Relaxed structures from a DFT study of C on N's site in Si3N4 (P63/m)

They can include metastable forms, forms that only their symmetry keeps from distorting, and reference structures, such as a clean host or a free molecule. Many lattices were held, and may come from another functional. Learned potentials proposed many of the starting structures, and made any amorphous part.

A supercell with the defect (1 C, 47 N and 36 Si atoms, charge +1), relaxed in HSE06:
84
Lattice="3.8027 -6.5865 -5.8122 3.8027 6.5865 -5.8122 7.6055 0 5.8122" pbc="T T T"
N 6.2 -1.985 -9.456
N 9.869 -0.118 -9.438
N 6.599 2.186 -9.425
Si 9.948 -1.114 -8.065
Si 5.389 -1.517 -7.991
N 5.232 0.21 -7.983
Si 7.391 2.678 -7.956
N 10.042 -0.239 -6.586
Si 9.836 1.506 -6.553
Si 7.806 -2.671 -6.537
N 6.227 -1.971 -6.54
Si 5.178 1.153 -6.526
N 6.589 2.187 -6.497
N 11.408 -2.196 -5.191
N 5.178 -4.571 -5.093
Si 3.584 -3.902 -5.082
N 3.803 -2.195 -5.059
N 8.613 -2.158 -5.088
Si 5.39 -1.532 -5.081
Si 12.995 -1.513 -5.106
Si 10.024 -1.162 -5.106
N 5.173 0.183 -5.093
N 12.837 0.207 -5.089
N 9 1.901 -5.093
N 4.751 4.428 -5.092
Si 7.409 2.577 -5.022
Si 6.133 5.469 -5.022
C 7.606 4.391 -4.461
Si 5.99 -4.991 -3.629
N 7.599 -4.365 -3.634
N 10.392 -4.377 -3.644
Si 7.809 -2.649 -3.626
N 6.215 -1.965 -3.612
N 2.397 -0.221 -3.612
N 10.027 -0.225 -3.643
Si 5.13 1.097 -3.629
Si 12.815 1.148 -3.626
Si 9.858 1.497 -3.643
N 6.576 2.02 -3.627
N 3.784 2.177 -3.634
N 11.435 2.188 -3.634
Si 3.973 3.888 -3.642
N 7.605 4.391 -2.787
Si 7.399 2.586 -2.254
Si 9.272 5.114 -2.253
N 5.181 -4.576 -2.156
Si 11.203 -3.909 -2.179
N 8.611 -2.16 -2.171
N 11.408 -2.195 -2.183
Si 10.027 -1.161 -2.178
N 5.176 0.188 -2.156
N 9 1.971 -2.196
N 4.812 4.394 -2.195
N 3.803 -2.195 -2.055
Si 5.393 -1.525 -2.143
Si 2.427 -1.153 -2.143
N 6.595 2.23 -0.775
N 9.982 4.597 -0.774
Si 8.995 -5.425 -0.725
N 7.612 -4.395 -0.728
N 10.391 -4.408 -0.728
Si 7.821 -2.679 -0.714
N 6.219 -1.974 -0.684
N 2.402 -0.213 -0.684
N 10.001 -0.208 -0.727
Si 5.186 1.178 -0.741
Si 2.212 1.526 -0.714
Si 9.819 1.51 -0.725
N 3.804 2.203 -0.728
N 11.402 2.193 -0.728
Si 11.598 3.902 -0.741
N 8.663 -2.198 0.72
Si 10.04 -1.152 0.731
N 5.262 0.257 0.719
N 8.972 1.952 0.723
Si 7.403 2.675 0.706
Si 5.472 -1.459 0.79
Si 7.894 -2.692 2.184
N 6.371 -1.902 2.186
Si 5.183 1.202 2.169
Si 9.798 1.501 2.186
N 5.201 0.222 3.616
N 8.974 1.951 3.641
N 8.657 -2.198 3.657

A supercell with the defect (1 C, 47 N and 36 Si atoms, charge +1), relaxed in PBEsol:
84
Lattice="3.8027 -6.5865 -5.8122 3.8027 6.5865 -5.8122 7.6055 0 5.8122" pbc="T T T"
N 6.209 -1.998 -9.454
N 9.873 -0.107 -9.44
N 6.584 2.186 -9.425
Si 9.962 -1.103 -8.063
Si 5.396 -1.53 -7.99
N 5.231 0.198 -7.984
Si 7.374 2.68 -7.955
N 10.05 -0.226 -6.584
Si 9.829 1.519 -6.555
Si 7.823 -2.673 -6.538
N 6.237 -1.981 -6.539
Si 5.17 1.143 -6.526
N 6.574 2.189 -6.496
N 11.408 -2.196 -5.195
N 5.169 -4.559 -5.095
Si 3.567 -3.901 -5.082
N 3.803 -2.195 -5.057
N 8.625 -2.154 -5.088
Si 5.397 -1.547 -5.081
Si 13.002 -1.527 -5.104
Si 10.032 -1.149 -5.104
N 5.168 0.169 -5.095
N 12.835 0.194 -5.089
N 8.99 1.91 -5.095
N 4.765 4.432 -5.094
Si 7.395 2.588 -5.024
Si 6.149 5.475 -5.023
C 7.606 4.391 -4.446
Si 5.984 -4.977 -3.63
N 7.598 -4.366 -3.635
N 10.377 -4.379 -3.642
Si 7.824 -2.652 -3.626
N 6.223 -1.978 -3.612
N 2.404 -0.208 -3.612
N 10.033 -0.211 -3.641
Si 5.121 1.084 -3.63
Si 12.805 1.137 -3.627
Si 9.85 1.513 -3.643
N 6.564 2.017 -3.628
N 3.785 2.177 -3.635
N 11.434 2.189 -3.635
Si 3.991 3.887 -3.643
N 7.605 4.391 -2.796
Si 7.383 2.593 -2.252
Si 9.274 5.097 -2.251
N 5.171 -4.566 -2.157
Si 11.188 -3.908 -2.178
N 8.622 -2.156 -2.171
N 11.408 -2.196 -2.184
Si 10.035 -1.148 -2.177
N 5.172 0.174 -2.158
N 8.992 1.987 -2.196
N 4.83 4.393 -2.195
Si 5.4 -1.54 -2.143
Si 2.436 -1.139 -2.143
N 3.803 -2.195 -2.047
N 6.58 2.23 -0.772
N 9.99 4.583 -0.772
Si 8.984 -5.438 -0.726
N 7.611 -4.395 -0.729
N 10.377 -4.412 -0.728
Si 7.834 -2.68 -0.714
N 6.225 -1.989 -0.683
N 2.412 -0.201 -0.683
N 10.005 -0.194 -0.727
Si 5.179 1.166 -0.743
Si 2.207 1.538 -0.714
Si 9.812 1.525 -0.726
N 3.804 2.202 -0.729
N 11.402 2.193 -0.729
Si 11.612 3.902 -0.742
N 8.678 -2.196 0.717
Si 10.049 -1.139 0.731
N 5.26 0.243 0.717
N 8.962 1.961 0.724
Si 7.387 2.676 0.707
Si 5.47 -1.477 0.789
Si 7.909 -2.693 2.182
N 6.379 -1.91 2.185
Si 5.173 1.187 2.169
Si 9.793 1.515 2.186
N 5.191 0.207 3.616
N 8.965 1.958 3.641
N 8.671 -2.195 3.655

A supercell with the defect (1 C, 47 N and 36 Si atoms, charge +1), relaxed in RPBE:
84
Lattice="3.8027 -6.5865 -5.8122 3.8027 6.5865 -5.8122 7.6055 0 5.8122" pbc="T T T"
N 6.208 -1.994 -9.454
N 9.863 -0.109 -9.439
N 6.589 2.183 -9.424
Si 9.958 -1.104 -8.063
Si 5.396 -1.528 -7.99
N 5.236 0.199 -7.984
Si 7.377 2.679 -7.955
N 10.047 -0.228 -6.584
Si 9.83 1.517 -6.554
Si 7.82 -2.672 -6.537
N 6.237 -1.976 -6.539
Si 5.173 1.143 -6.527
N 6.577 2.186 -6.496
N 11.408 -2.196 -5.196
N 5.169 -4.563 -5.096
Si 3.57 -3.902 -5.082
N 3.803 -2.195 -5.056
N 8.621 -2.15 -5.088
Si 5.397 -1.544 -5.081
Si 13.002 -1.525 -5.105
Si 10.03 -1.15 -5.105
N 5.171 0.171 -5.095
N 12.84 0.196 -5.088
N 8.99 1.907 -5.095
N 4.762 4.434 -5.094
Si 7.397 2.584 -5.024
Si 6.145 5.475 -5.024
C 7.606 4.391 -4.468
Si 5.983 -4.979 -3.63
N 7.599 -4.366 -3.635
N 10.38 -4.38 -3.642
Si 7.821 -2.65 -3.626
N 6.223 -1.973 -3.611
N 2.399 -0.211 -3.611
N 10.031 -0.213 -3.642
Si 5.124 1.085 -3.63
Si 12.808 1.138 -3.627
Si 9.85 1.51 -3.643
N 6.571 2.011 -3.628
N 3.785 2.177 -3.635
N 11.434 2.189 -3.635
Si 3.988 3.888 -3.642
N 7.605 4.391 -2.781
Si 7.386 2.59 -2.251
Si 9.275 5.101 -2.251
N 5.171 -4.569 -2.157
Si 11.19 -3.909 -2.178
N 8.618 -2.152 -2.171
N 11.408 -2.195 -2.184
Si 10.033 -1.149 -2.177
N 5.175 0.176 -2.157
N 8.993 1.983 -2.195
N 4.826 4.394 -2.194
Si 5.4 -1.538 -2.142
Si 2.434 -1.141 -2.142
N 3.803 -2.195 -2.045
N 6.583 2.228 -0.772
N 9.99 4.587 -0.772
Si 8.987 -5.437 -0.725
N 7.612 -4.395 -0.729
N 10.381 -4.414 -0.728
Si 7.832 -2.679 -0.714
N 6.226 -1.984 -0.683
N 2.407 -0.202 -0.683
N 10.001 -0.197 -0.727
Si 5.18 1.167 -0.742
Si 2.207 1.536 -0.715
Si 9.812 1.522 -0.725
N 3.804 2.203 -0.729
N 11.402 2.192 -0.729
Si 11.61 3.902 -0.742
N 8.674 -2.194 0.717
Si 10.047 -1.14 0.731
N 5.262 0.245 0.717
N 8.961 1.955 0.724
Si 7.389 2.675 0.707
Si 5.472 -1.473 0.789
Si 7.907 -2.692 2.182
N 6.382 -1.901 2.185
Si 5.176 1.189 2.169
Si 9.793 1.512 2.186
N 5.195 0.21 3.617
N 8.963 1.953 3.641
N 8.668 -2.193 3.656

A supercell with the defect (1 C, 47 N and 36 Si atoms, charge +1), relaxed in r2SCAN:
84
Lattice="3.8027 -6.5865 -5.8122 3.8027 6.5865 -5.8122 7.6055 0 5.8122" pbc="T T T"
N 6.199 -1.985 -9.455
N 9.868 -0.121 -9.439
N 6.6 2.186 -9.424
Si 9.947 -1.115 -8.063
Si 5.389 -1.516 -7.99
N 5.232 0.21 -7.984
Si 7.393 2.677 -7.956
N 10.041 -0.24 -6.585
Si 9.836 1.505 -6.553
Si 7.805 -2.67 -6.537
N 6.226 -1.97 -6.539
Si 5.178 1.153 -6.527
N 6.589 2.185 -6.498
N 11.408 -2.195 -5.188
N 5.179 -4.572 -5.093
Si 3.585 -3.903 -5.081
N 3.803 -2.196 -5.06
N 8.612 -2.158 -5.089
Si 5.39 -1.53 -5.081
Si 12.995 -1.512 -5.105
Si 10.023 -1.163 -5.105
N 5.173 0.184 -5.093
N 12.839 0.208 -5.089
N 9.001 1.899 -5.093
N 4.75 4.429 -5.093
Si 7.409 2.574 -5.025
Si 6.13 5.469 -5.025
C 7.606 4.391 -4.495
Si 5.991 -4.994 -3.629
N 7.599 -4.365 -3.633
N 10.392 -4.375 -3.642
Si 7.808 -2.649 -3.626
N 6.215 -1.964 -3.612
N 2.396 -0.222 -3.612
N 10.029 -0.225 -3.642
Si 5.132 1.099 -3.629
Si 12.816 1.149 -3.626
Si 9.857 1.495 -3.642
N 6.579 2.02 -3.626
N 3.784 2.177 -3.633
N 11.434 2.189 -3.633
Si 3.972 3.889 -3.642
N 7.606 4.391 -2.763
Si 7.4 2.585 -2.25
Si 9.272 5.116 -2.25
N 5.182 -4.577 -2.157
Si 11.203 -3.909 -2.178
N 8.611 -2.16 -2.172
N 11.408 -2.195 -2.183
Si 10.027 -1.161 -2.178
N 5.175 0.19 -2.157
N 9.001 1.97 -2.195
N 4.811 4.393 -2.196
N 3.803 -2.195 -2.057
Si 5.394 -1.523 -2.143
Si 2.425 -1.154 -2.143
N 6.595 2.229 -0.772
N 9.983 4.597 -0.772
Si 8.996 -5.424 -0.725
N 7.612 -4.395 -0.727
N 10.392 -4.407 -0.727
Si 7.821 -2.679 -0.715
N 6.222 -1.973 -0.686
N 2.401 -0.212 -0.686
N 10.001 -0.209 -0.727
Si 5.186 1.179 -0.741
Si 2.212 1.526 -0.715
Si 9.818 1.508 -0.725
N 3.803 2.203 -0.727
N 11.401 2.192 -0.727
Si 11.597 3.902 -0.741
N 8.662 -2.199 0.719
Si 10.039 -1.154 0.732
N 5.264 0.259 0.72
N 8.971 1.95 0.723
Si 7.404 2.675 0.707
Si 5.475 -1.457 0.787
Si 7.89 -2.691 2.183
N 6.369 -1.899 2.186
Si 5.185 1.203 2.17
Si 9.798 1.5 2.186
N 5.202 0.224 3.617
N 8.974 1.951 3.64
N 8.656 -2.199 3.655
